Relaxed structures from a DFT study of one Zn atom on free-standing monolayer GaSe with one Se vacancy in the upper face

They can include metastable forms and reference structures, such as a clean host or a free molecule. Learned potentials proposed many of the starting structures, and made any amorphous part.

A slab (Ga32Se31Zn), relaxed in r2SCAN+rVV10:
64
Lattice="15.0029 0 0 -7.5014 12.9929 0 0 0 19" pbc="T T F"
Se 15 -0.001 5.999
Se 5.626 3.248 6.249
Se 9.372 3.248 6.249
Se -1.875 3.256 6.22
Se 1.87 3.257 6.22
Se -0.002 6.504 6.226
Se 7.499 6.493 6.249
Se -5.618 9.74 6.219
Se -1.871 9.739 6.227
Se 1.865 9.739 6.226
Se 5.613 9.74 6.219
Se -3.746 12.985 6.221
Se 3.742 12.984 6.22
Se 7.499 0.001 6.264
Se 3.75 6.494 6.263
Se 11.248 6.494 6.264
Ga 1.809 1.045 7.291
Ga 13.188 1.045 7.293
Ga 7.499 10.899 7.288
Ga 5.61 1.082 7.403
Ga 9.389 1.081 7.403
Ga -0.003 4.342 7.382
Ga 3.741 4.318 7.402
Ga 7.499 4.33 7.412
Ga 11.257 4.317 7.402
Ga -1.869 7.583 7.401
Ga 1.864 7.583 7.401
Ga 5.631 7.59 7.403
Ga 9.368 7.59 7.403
Ga -3.743 10.82 7.382
Ga -0.002 10.816 7.401
Ga 3.738 10.821 7.382
Ga 1.596 0.924 9.74
Ga 13.409 0.917 9.741
Ga 7.497 11.139 9.736
Ga 5.573 1.083 9.834
Ga 9.427 1.083 9.834
Ga -0.002 4.321 9.812
Ga 3.725 4.285 9.833
Ga 7.5 4.329 9.847
Ga 11.275 4.283 9.834
Ga -1.871 7.582 9.834
Ga 1.866 7.582 9.834
Ga 5.65 7.62 9.834
Ga 9.348 7.62 9.834
Ga -3.762 10.831 9.812
Ga -0.003 10.819 9.834
Ga 3.756 10.831 9.812
Se 3.604 0.01 10.926
Se 11.395 0.01 10.926
Se 1.811 3.118 10.926
Se 13.188 3.116 10.925
Se 5.704 9.861 10.926
Se 9.292 9.862 10.926
Se 7.499 0.001 10.971
Se 5.613 3.241 11.003
Se 9.386 3.24 11.002
Se -0.002 6.48 10.993
Se 3.75 6.494 10.97
Se 7.499 6.508 11.003
Se 11.248 6.493 10.971
Se -1.892 9.752 10.993
Se 1.886 9.751 10.993
Zn 0.003 0.075 13.001

A slab (Ga32Se31Zn), relaxed in r2SCAN+rVV10:
64
Lattice="15.0029 0 0 -7.5014 12.9929 0 0 0 19" pbc="T T F"
Se -0.002 0.011 5.999
Se 3.756 0.004 6.219
Se 11.243 0.004 6.219
Se -1.875 3.271 6.218
Se 1.87 3.27 6.218
Se 5.626 3.261 6.248
Se 9.372 3.261 6.248
Se -0.002 6.517 6.225
Se 7.499 6.506 6.249
Se -5.618 9.754 6.22
Se -1.87 9.753 6.226
Se 1.866 9.753 6.226
Se 5.614 9.754 6.22
Se 7.499 0.014 6.263
Se -3.755 6.508 6.263
Se 3.75 6.507 6.264
Ga 1.81 1.059 7.29
Ga 13.188 1.059 7.289
Ga 7.499 10.912 7.291
Ga 5.609 1.094 7.402
Ga 9.389 1.094 7.402
Ga 3.741 4.33 7.402
Ga 7.499 4.343 7.412
Ga 11.257 4.331 7.402
Ga -0.002 4.355 7.382
Ga -1.869 7.596 7.4
Ga 1.864 7.596 7.4
Ga 5.631 7.603 7.403
Ga 9.367 7.603 7.402
Ga -3.743 10.833 7.383
Ga -0.002 10.829 7.4
Ga 3.738 10.834 7.383
Ga 1.593 0.935 9.738
Ga 13.402 0.937 9.737
Ga 7.5 11.157 9.74
Ga 5.572 1.096 9.833
Ga 9.426 1.096 9.833
Ga -0.002 4.334 9.812
Ga 3.724 4.297 9.833
Ga 7.499 4.342 9.846
Ga 11.274 4.298 9.833
Ga -1.871 7.595 9.833
Ga 1.867 7.595 9.833
Ga 5.651 7.634 9.834
Ga 9.348 7.634 9.834
Ga -3.761 10.844 9.813
Ga -0.002 10.832 9.833
Ga 3.757 10.844 9.812
Se 3.603 0.023 10.926
Se 11.395 0.024 10.926
Se 1.81 3.13 10.926
Se 13.188 3.131 10.926
Se 5.705 9.875 10.927
Se 9.294 9.874 10.927
Se 7.499 0.014 10.97
Se 5.612 3.253 11.002
Se 9.386 3.253 11.002
Se -3.755 6.507 10.97
Se -0.002 6.493 10.992
Se 3.75 6.507 10.97
Se 7.499 6.52 11.003
Se -1.891 9.764 10.993
Se 1.887 9.765 10.993
Zn 7.511 12.953 13.001

A slab (Ga32Se31Zn), relaxed in r2SCAN+rVV10:
64
Lattice="15.0029 0 0 -7.5014 12.9929 0 0 0 19" pbc="T T F"
Se 7.47 12.976 6.006
Se 1.843 3.244 6.223
Se 13.1 3.24 6.225
Se -0.031 6.488 6.231
Se -1.899 9.724 6.231
Se 1.837 9.724 6.231
Se 5.585 9.727 6.223
Se 9.355 9.727 6.224
Se -3.772 12.969 6.223
Se 3.713 12.968 6.224
Se 5.599 3.234 6.254
Se 9.345 3.233 6.254
Se 3.722 6.48 6.269
Se 7.472 6.479 6.254
Se 11.22 6.479 6.269
Se -0.03 12.978 6.269
Ga 1.783 1.03 7.287
Ga 13.158 1.03 7.301
Ga 7.47 10.882 7.3
Ga 5.583 1.067 7.407
Ga 9.362 1.066 7.407
Ga -0.031 4.326 7.387
Ga 3.714 4.303 7.407
Ga 7.473 4.316 7.417
Ga 11.23 4.302 7.408
Ga -1.897 7.568 7.406
Ga 1.836 7.568 7.405
Ga 5.603 7.577 7.407
Ga 9.34 7.576 7.408
Ga -3.772 10.805 7.387
Ga -0.031 10.801 7.405
Ga 3.709 10.805 7.388
Ga 1.591 0.919 9.737
Ga 13.381 0.893 9.748
Ga 7.463 11.143 9.747
Ga 5.549 1.07 9.839
Ga 9.399 1.069 9.838
Ga -0.031 4.304 9.817
Ga 3.7 4.273 9.838
Ga 11.248 4.268 9.839
Ga -1.9 7.566 9.839
Ga 1.837 7.566 9.838
Ga 5.624 7.608 9.838
Ga 9.319 7.61 9.839
Ga -3.791 10.816 9.817
Ga -0.032 10.803 9.838
Ga 3.725 10.814 9.818
Ga 7.473 4.316 9.851
Se 1.786 3.105 10.933
Se 13.161 3.096 10.93
Se 5.674 9.846 10.932
Se 9.261 9.852 10.93
Se -3.92 12.989 10.933
Se 3.862 12.986 10.932
Se 5.587 3.227 11.007
Se 9.359 3.226 11.008
Se -0.031 6.463 10.998
Se 3.724 6.481 10.975
Se 7.472 6.494 11.008
Se 11.22 6.479 10.975
Se -1.921 9.736 10.998
Se 1.855 9.734 10.998
Se -0.028 12.979 10.975
Zn 7.389 12.944 12.994

A slab (Ga32Se31Zn), relaxed in r2SCAN+rVV10:
64
Lattice="15.0029 0 0 -7.5014 12.9929 0 0 0 19" pbc="T T F"
Zn 7.5 10.518 5.566
Se -0.002 0.012 8.432
Se 3.752 0.003 8.655
Se 7.499 0.012 8.692
Se 11.246 0.003 8.655
Se -1.875 3.264 8.656
Se 1.87 3.264 8.656
Se 5.626 3.26 8.675
Se 9.372 3.26 8.675
Se -3.755 6.505 8.691
Se -0.002 6.515 8.654
Se 3.75 6.505 8.691
Se 7.499 6.505 8.673
Se -5.618 9.753 8.658
Se -1.871 9.751 8.654
Se 1.866 9.751 8.654
Se 5.612 9.753 8.658
Ga 1.807 1.054 9.732
Ga 13.19 1.054 9.733
Ga 7.499 10.915 9.726
Ga 5.61 1.094 9.831
Ga 9.388 1.094 9.831
Ga 3.743 4.329 9.831
Ga 7.499 4.342 9.838
Ga 11.255 4.329 9.831
Ga -0.002 4.354 9.812
Ga -1.869 7.594 9.829
Ga 1.864 7.594 9.829
Ga 5.631 7.596 9.834
Ga 9.367 7.596 9.834
Ga -3.738 10.832 9.817
Ga -0.003 10.827 9.829
Ga 3.733 10.832 9.817
Ga 1.607 0.938 12.182
Ga 13.393 0.936 12.183
Ga -0.003 4.335 12.24
Ga -3.756 10.842 12.245
Ga 3.751 10.841 12.244
Ga 7.498 11.147 12.178
Ga 5.576 1.095 12.262
Ga 9.422 1.095 12.262
Ga 3.727 4.299 12.262
Ga 7.499 4.342 12.273
Ga 11.271 4.299 12.261
Ga -1.871 7.593 12.262
Ga 1.866 7.593 12.262
Ga 5.649 7.627 12.264
Ga 9.348 7.627 12.264
Ga -0.003 10.829 12.263
Se 3.615 0.022 13.357
Se 7.499 0.013 13.398
Se 11.383 0.021 13.357
Se 1.815 3.138 13.353
Se 13.183 3.137 13.353
Se 5.614 3.253 13.43
Se 9.384 3.253 13.43
Se -3.754 6.505 13.4
Se -0.003 6.492 13.422
Se 3.749 6.505 13.4
Se 7.499 6.517 13.434
Se -1.889 9.76 13.425
Se 1.883 9.76 13.425
Se 5.7 9.865 13.352
Se 9.298 9.866 13.352

A slab (Ga32Se31Zn), relaxed in r2SCAN+rVV10:
64
Lattice="15.0029 0 0 -7.5014 12.9929 0 0 0 19" pbc="T T F"
Zn 5.429 11.799 5.585
Se 0.007 0.006 8.411
Se 11.244 -0.001 8.637
Se -1.871 3.256 8.633
Se 1.876 3.258 8.636
Se 0.001 6.506 8.632
Se -5.619 9.747 8.633
Se -1.868 9.743 8.632
Se 1.869 9.742 8.628
Se 5.62 9.74 8.636
Se -3.744 12.991 8.636
Se 7.503 0.005 8.672
Se 5.631 3.252 8.657
Se 9.375 3.251 8.658
Se 3.755 6.497 8.671
Se 7.502 6.495 8.657
Se 11.25 6.497 8.672
Ga 13.197 1.046 9.707
Ga 1.816 1.05 9.714
Ga 7.503 10.908 9.708
Ga 5.616 1.087 9.813
Ga 9.386 1.089 9.818
Ga 0.002 4.346 9.791
Ga 3.748 4.322 9.812
Ga 7.503 4.334 9.822
Ga 11.259 4.32 9.812
Ga -1.866 7.586 9.806
Ga 1.869 7.586 9.806
Ga 5.635 7.587 9.817
Ga 9.369 7.593 9.811
Ga -3.739 10.823 9.791
Ga 0.002 10.819 9.806
Ga 3.738 10.821 9.789
Ga 1.622 0.937 12.163
Ga 13.4 0.919 12.158
Ga 5.583 1.089 12.244
Ga 9.422 1.089 12.247
Ga 0 4.325 12.219
Ga 3.732 4.293 12.243
Ga 11.277 4.289 12.243
Ga -1.868 7.585 12.239
Ga 1.868 7.585 12.239
Ga 5.652 7.618 12.246
Ga 9.351 7.624 12.242
Ga -3.757 10.832 12.219
Ga 0 10.822 12.24
Ga 3.753 10.83 12.218
Ga 7.495 11.149 12.159
Ga 7.504 4.334 12.257
Se 3.623 0.011 13.336
Se 11.386 0.009 13.331
Se 1.82 3.132 13.337
Se 13.189 3.122 13.33
Se 5.701 9.858 13.33
Se 9.297 9.863 13.33
Se 7.502 0.002 13.382
Se 5.618 3.246 13.413
Se 9.389 3.247 13.415
Se -3.752 6.498 13.376
Se 0 6.483 13.4
Se 3.751 6.498 13.381
Se 7.504 6.511 13.415
Se -1.888 9.753 13.4
Se 1.886 9.752 13.401

A slab (Ga32Se31Zn), relaxed in r2SCAN+rVV10:
64
Lattice="15.0029 0 0 -7.5014 12.9929 0 0 0 19" pbc="T T F"
Se 7.499 0 7.114
Se 5.619 3.246 7.121
Se 9.38 3.246 7.121
Se -1.873 3.271 7.083
Se 1.869 3.271 7.083
Se -3.752 6.497 7.113
Se -0.002 6.493 7.136
Se 3.749 6.497 7.114
Se 7.5 6.503 7.121
Se -5.606 9.738 7.084
Se -1.881 9.747 7.135
Se 1.877 9.747 7.136
Se 5.603 9.738 7.084
Se -3.736 12.978 7.083
Se 3.732 12.978 7.082
Se 15.001 0 7.267
Ga 1.951 1.128 8.281
Ga 5.619 1.073 8.269
Ga 9.38 1.073 8.269
Ga 13.048 1.128 8.281
Ga -0.002 4.318 8.28
Ga 3.738 4.332 8.269
Ga 7.499 4.331 8.27
Ga 11.261 4.332 8.269
Ga -1.882 7.577 8.281
Ga 1.878 7.577 8.281
Ga 5.618 7.589 8.269
Ga 9.381 7.589 8.269
Ga 7.5 10.739 8.281
Ga -3.764 10.835 8.28
Ga -0.002 10.833 8.281
Ga 3.76 10.835 8.28
Ga 5.636 1.078 10.704
Ga 9.364 1.078 10.704
Ga 2.041 1.179 10.713
Ga 12.959 1.179 10.713
Ga -0.002 4.314 10.721
Ga 3.75 4.344 10.703
Ga 7.5 4.332 10.697
Ga 11.249 4.344 10.703
Ga -1.881 7.578 10.709
Ga 1.877 7.577 10.709
Ga 5.614 7.572 10.704
Ga 9.385 7.572 10.704
Ga 7.5 10.636 10.714
Ga -3.768 10.837 10.721
Ga -0.002 10.832 10.709
Ga 3.764 10.837 10.721
Zn -0.002 0.001 11.218
Se 7.5 0.001 11.872
Se 5.625 3.249 11.853
Se 9.374 3.249 11.853
Se -1.899 3.295 11.916
Se 1.895 3.295 11.916
Se -0.002 6.495 11.859
Se 3.749 6.497 11.873
Se 7.5 6.496 11.853
Se 11.25 6.497 11.873
Se -5.598 9.703 11.917
Se -1.879 9.746 11.859
Se 1.876 9.746 11.859
Se 5.595 9.703 11.916
Se -3.701 12.989 11.918
Se 3.697 12.989 11.918

A slab (Ga32Se31Zn), relaxed in r2SCAN+rVV10:
64
Lattice="15.0029 0 0 -7.5014 12.9929 0 0 0 19" pbc="T T F"
Se -1.845 3.355 7.02
Se -5.52 9.72 7.02
Se 5.56 9.656 6.986
Se 3.639 12.982 6.985
Se -3.707 6.524 7.13
Se 7.465 0.019 7.156
Se 5.623 3.248 7.197
Se 9.399 3.268 7.169
Se 0.028 6.507 7.195
Se 3.747 6.458 7.156
Se 7.528 6.508 7.169
Se -1.854 9.766 7.195
Se 1.888 9.754 7.167
Se 1.866 3.247 7.263
Se -3.758 12.988 7.264
Se 7.308 12.883 7.789
Ga 3.804 10.859 8.235
Zn 1.859 1.076 8.313
Ga 9.359 1.073 8.282
Ga 12.737 1.304 8.287
Ga -0.01 4.332 8.347
Ga 7.516 4.341 8.317
Ga 11.305 4.37 8.281
Ga -1.846 7.598 8.328
Ga 1.908 7.588 8.323
Ga 5.607 7.571 8.282
Ga 9.435 7.608 8.281
Ga 7.497 10.381 8.288
Ga -3.756 10.82 8.347
Ga 0.023 10.854 8.324
Ga 5.621 1.086 8.36
Ga 3.75 4.328 8.36
Ga 0.047 0.029 10.324
Ga 9.451 1.092 10.723
Ga 13.043 1.343 10.694
Ga 7.546 4.359 10.741
Ga 11.313 4.381 10.725
Ga 1.941 7.619 10.749
Ga 5.67 7.641 10.722
Ga 9.449 7.609 10.725
Ga 7.683 10.626 10.695
Ga 0.066 10.867 10.749
Ga 3.873 10.899 10.684
Ga 5.721 1.121 10.792
Ga 2.162 1.249 10.829
Ga 0.012 4.361 10.791
Ga 3.83 4.396 10.792
Ga -1.829 7.608 10.758
Ga -3.719 10.825 10.792
Se 7.584 0.028 11.933
Se 11.334 0.044 11.9
Se 9.436 3.272 11.861
Se -3.706 6.524 11.905
Se 0.063 6.548 11.916
Se 7.55 6.538 11.861
Se 3.814 6.556 11.932
Se -1.8 9.775 11.916
Se 1.984 9.809 11.853
Se 5.704 9.795 11.9
Se 3.845 0.005 12.011
Se 1.925 3.329 12.01
Se 5.689 3.286 11.95
Se -1.869 3.366 12.014
Se -5.522 9.694 12.015

A slab (Ga32Se31Zn), relaxed in r2SCAN+rVV10:
64
Lattice="15.0029 0 0 -7.5014 12.9929 0 0 0 19" pbc="T T F"
Se 1.84 3.363 6.994
Se -5.571 9.661 6.957
Se 5.509 9.717 6.994
Se -3.652 12.986 6.957
Se 7.552 0.022 7.142
Se 5.607 3.268 7.138
Se 11.258 6.44 7.143
Se 3.706 6.522 7.094
Se 7.475 6.502 7.138
Se -1.891 9.753 7.135
Se 9.388 3.241 7.196
Se -0.04 6.497 7.168
Se 1.854 9.778 7.168
Se 11.303 0.018 7.272
Se 13.137 3.195 7.272
Se -7.355 12.908 7.665
Ga -3.807 10.859 8.203
Ga 5.639 1.075 8.254
Ga 2.238 1.304 8.252
Ga 7.485 4.34 8.3
Ga 3.702 4.37 8.252
Ga -1.912 7.591 8.304
Ga 1.845 7.596 8.292
Ga 5.567 7.601 8.252
Ga 9.39 7.571 8.254
Ga 7.491 10.402 8.252
Ga -0.029 10.852 8.304
Ga 9.375 1.091 8.383
Ga 0.022 4.337 8.35
Ga 11.243 4.327 8.383
Ga 3.756 10.805 8.35
Ga 13.14 1.075 8.483
Ga 14.893 0.063 10.313
Ga -3.883 10.903 10.649
Ga 5.541 1.093 10.694
Ga 1.926 1.349 10.655
Ga 7.469 4.349 10.723
Ga 3.691 4.381 10.695
Ga -1.947 7.625 10.729
Ga 1.822 7.609 10.721
Ga 5.552 7.605 10.695
Ga 9.325 7.647 10.694
Ga 7.295 10.65 10.655
Ga -0.077 10.866 10.729
Ga 9.313 1.089 10.819
Ga -0.04 4.365 10.795
Ga 11.214 4.382 10.819
Ga 3.701 10.844 10.795
Zn 12.761 1.294 10.929
Se 5.566 3.271 11.832
Se 7.451 6.536 11.832
Se -2.001 9.816 11.828
Se 7.395 0.026 11.907
Se 3.64 0.051 11.852
Se 9.321 3.28 11.937
Se 3.7 6.525 11.869
Se -0.06 6.566 11.887
Se 11.176 6.575 11.907
Se 1.785 9.761 11.887
Se 9.276 9.814 11.852
Se -1.905 3.378 12.043
Se 1.869 3.367 11.977
Se 5.519 9.69 11.977
Se 3.623 12.953 12.043

A slab (Ga32Se31Zn), relaxed in r2SCAN+rVV10:
64
Lattice="15.0029 0 0 -7.5014 12.9929 0 0 0 19" pbc="T T F"
Zn 0 2.353 5.595
Se 7.497 12.984 8.399
Se 5.624 3.249 8.647
Se 9.37 3.249 8.646
Se 1.873 3.256 8.623
Se 13.12 3.257 8.622
Se -0.004 6.504 8.616
Se 7.497 6.491 8.648
Se -5.625 9.74 8.626
Se -1.874 9.739 8.62
Se 1.865 9.739 8.62
Se 5.615 9.74 8.626
Se -3.752 12.986 8.622
Se 3.743 12.986 8.621
Se 7.497 0.001 8.661
Se 3.75 6.492 8.662
Se 11.244 6.493 8.661
Ga 1.804 1.043 9.696
Ga 13.19 1.043 9.695
Ga 7.497 10.898 9.7
Ga 5.608 1.083 9.801
Ga 9.387 1.083 9.8
Ga -0.005 4.345 9.775
Ga 3.745 4.319 9.807
Ga 7.497 4.327 9.812
Ga 11.248 4.319 9.806
Ga -1.872 7.582 9.794
Ga 1.863 7.582 9.795
Ga 5.629 7.586 9.803
Ga 9.365 7.586 9.803
Ga -3.744 10.819 9.78
Ga -0.005 10.816 9.795
Ga 3.735 10.82 9.78
Ga 1.591 0.927 12.147
Ga 13.403 0.927 12.146
Ga 7.497 11.112 12.149
Ga 5.572 1.083 12.232
Ga 9.422 1.083 12.231
Ga -0.004 4.326 12.204
Ga 3.727 4.287 12.236
Ga 7.497 4.326 12.247
Ga 11.267 4.288 12.235
Ga -1.873 7.582 12.228
Ga 1.865 7.582 12.228
Ga 5.647 7.613 12.234
Ga 9.348 7.613 12.233
Ga -3.761 10.83 12.208
Ga -0.004 10.818 12.228
Ga 3.752 10.83 12.208
Se 3.606 0.009 13.319
Se 11.389 0.009 13.318
Se 1.811 3.127 13.319
Se 13.183 3.127 13.318
Se 5.695 9.85 13.326
Se 9.3 9.849 13.326
Se 7.497 0 13.366
Se 5.612 3.238 13.405
Se 9.382 3.238 13.405
Se -0.004 6.483 13.388
Se 3.746 6.494 13.371
Se 7.497 6.504 13.403
Se 11.248 6.494 13.37
Se -1.892 9.751 13.388
Se 1.884 9.751 13.388

A slab (Ga32Se31Zn), relaxed in r2SCAN+rVV10:
64
Lattice="15.0029 0 0 -7.5014 12.9929 0 0 0 19" pbc="T T F"
Zn 2.134 1.233 5.567
Se 7.497 12.989 8.432
Se 7.499 -0.001 8.691
Se 5.625 3.246 8.672
Se 9.372 3.246 8.674
Se -1.874 3.252 8.654
Se 1.869 3.255 8.658
Se -0.002 6.502 8.654
Se 3.75 6.493 8.691
Se 7.499 6.491 8.674
Se 11.249 6.493 8.691
Se -5.621 9.741 8.655
Se -1.871 9.738 8.653
Se 1.866 9.738 8.653
Se 5.618 9.741 8.656
Se -3.747 12.981 8.658
Se 3.746 12.985 8.656
Ga 1.806 1.041 9.728
Ga 13.191 1.043 9.732
Ga 7.5 10.9 9.731
Ga 5.613 1.083 9.833
Ga 9.388 1.081 9.831
Ga -0.005 4.344 9.816
Ga 3.746 4.318 9.833
Ga 7.498 4.327 9.837
Ga 11.255 4.316 9.83
Ga -1.869 7.582 9.828
Ga 1.865 7.582 9.828
Ga 5.632 7.586 9.831
Ga 9.367 7.586 9.83
Ga -3.741 10.814 9.816
Ga -0.002 10.815 9.828
Ga 3.737 10.818 9.812
Ga 1.599 0.923 12.18
Ga 13.395 0.929 12.183
Ga -0.004 4.324 12.244
Ga -3.758 10.825 12.244
Ga 3.755 10.828 12.24
Ga 7.502 11.127 12.181
Ga 5.577 1.083 12.263
Ga 9.422 1.082 12.261
Ga 3.728 4.286 12.263
Ga 7.498 4.327 12.272
Ga 11.272 4.286 12.261
Ga -1.87 7.581 12.262
Ga 1.867 7.581 12.261
Ga 5.65 7.615 12.261
Ga 9.349 7.615 12.261
Ga -0.002 10.817 12.261
Se 3.613 0.008 13.351
Se 7.5 -0.001 13.399
Se 11.385 0.008 13.353
Se 1.815 3.124 13.352
Se 13.182 3.126 13.357
Se 5.614 3.24 13.433
Se 9.384 3.24 13.429
Se -0.002 6.482 13.424
Se 3.75 6.493 13.399
Se 7.499 6.504 13.43
Se 11.248 6.492 13.398
Se -1.888 9.748 13.424
Se 1.886 9.749 13.421
Se 9.3 9.849 13.358
Se 5.7 9.852 13.354

A slab (Ga32Se31Zn), relaxed in r2SCAN+rVV10:
64
Lattice="15.0029 0 0 -7.5014 12.9929 0 0 0 19" pbc="T T F"
Se 1.851 3.358 7.021
Se -5.553 9.659 6.985
Se 5.525 9.722 7.021
Se -3.634 12.988 6.988
Se 3.712 6.525 7.131
Se 7.543 0.023 7.158
Se 5.611 3.272 7.169
Se 9.387 3.251 7.199
Se -0.022 6.511 7.196
Se 7.482 6.512 7.171
Se 11.261 6.461 7.157
Se -1.882 9.757 7.167
Se 1.861 9.769 7.197
Se -1.859 3.252 7.264
Se 3.761 12.99 7.26
Se -7.305 12.885 7.793
Ga -3.797 10.863 8.235
Ga 5.65 1.077 8.283
Zn 13.146 1.078 8.305
Ga 2.268 1.308 8.291
Ga 0.017 4.337 8.348
Ga 7.494 4.345 8.318
Ga 3.705 4.371 8.282
Ga -1.902 7.592 8.324
Ga 1.852 7.601 8.329
Ga 5.573 7.61 8.282
Ga 9.403 7.576 8.283
Ga 7.512 10.383 8.287
Ga 3.763 10.825 8.349
Ga -0.017 10.857 8.324
Ga 9.387 1.088 8.362
Ga 11.26 4.332 8.362
Ga 14.963 0.024 10.33
Ga 5.561 1.097 10.724
Ga 1.965 1.345 10.697
Ga 3.697 4.383 10.726
Ga 7.465 4.361 10.741
Ga -1.934 7.623 10.75
Ga 5.559 7.609 10.726
Ga 9.34 7.646 10.723
Ga 7.324 10.621 10.693
Ga -3.865 10.903 10.684
Ga -0.059 10.87 10.749
Ga 9.291 1.123 10.794
Ga 12.851 1.257 10.827
Ga -0.005 4.368 10.793
Ga 11.18 4.401 10.794
Ga 1.836 7.612 10.759
Ga 3.727 10.83 10.794
Se 3.678 0.048 11.901
Se 7.426 0.031 11.934
Se 5.575 3.276 11.863
Se 3.711 6.525 11.907
Se 7.46 6.541 11.861
Se -0.055 6.554 11.918
Se 11.195 6.561 11.934
Se -1.977 9.812 11.854
Se 1.807 9.779 11.916
Se 9.307 9.8 11.901
Se 11.169 0.009 12.013
Se -1.917 3.335 12.013
Se 9.322 3.289 11.951
Se 1.875 3.369 12.015
Se 5.527 9.693 12.015

A slab (Ga32Se31Zn), relaxed in r2SCAN+rVV10:
64
Lattice="15.0029 0 0 -7.5014 12.9929 0 0 0 19" pbc="T T F"
Se 5.602 9.686 7.047
Se 9.397 9.686 7.047
Se 5.609 3.221 7.138
Se 9.391 3.221 7.138
Se -1.843 3.275 7.079
Se 1.839 3.274 7.079
Se -3.732 6.474 7.106
Se -0.002 6.535 7.136
Se 3.728 6.473 7.105
Se 7.5 6.453 7.111
Se -1.888 9.772 7.136
Se 1.884 9.772 7.135
Se -3.773 12.989 7.145
Se 3.77 12.989 7.144
Se 7.5 0.013 7.163
Se 7.498 12.878 7.226
Ga 1.844 1.11 8.246
Ga 13.153 1.112 8.247
Ga 5.614 7.55 8.248
Ga 9.384 7.551 8.248
Ga 5.6 1.065 8.313
Ga 9.4 1.065 8.313
Ga 3.722 4.315 8.265
Ga 7.5 4.298 8.281
Ga 11.277 4.316 8.265
Ga -0.002 4.366 8.282
Ga -1.892 7.603 8.279
Ga 1.888 7.603 8.279
Ga 7.499 10.6 8.345
Ga -3.806 10.805 8.279
Ga -0.002 10.833 8.297
Ga 3.802 10.805 8.278
Ga 5.558 1.069 10.748
Ga 9.444 1.069 10.748
Ga 1.763 1.377 10.666
Ga 13.238 1.38 10.667
Ga 7.5 4.28 10.71
Ga 3.743 4.351 10.7
Ga 11.256 4.353 10.7
Ga -0.002 4.46 10.731
Ga 5.613 7.518 10.68
Ga 9.385 7.52 10.68
Ga -1.906 7.643 10.709
Ga 1.902 7.643 10.709
Ga -3.851 10.828 10.714
Ga 3.848 10.828 10.714
Ga -0.001 10.852 10.722
Ga 7.499 10.587 10.795
Zn 7.499 12.813 11.395
Se 3.543 0.038 11.841
Se 11.459 0.038 11.841
Se 7.5 6.445 11.837
Se 7.501 0.017 11.888
Se 5.596 3.239 11.878
Se 9.404 3.239 11.878
Se -3.741 6.488 11.864
Se 3.736 6.486 11.864
Se -0.002 6.618 11.87
Se 5.577 9.589 11.927
Se 9.421 9.591 11.928
Se -1.914 9.814 11.862
Se 1.911 9.813 11.861
Se -1.861 3.403 11.953
Se 1.856 3.4 11.952
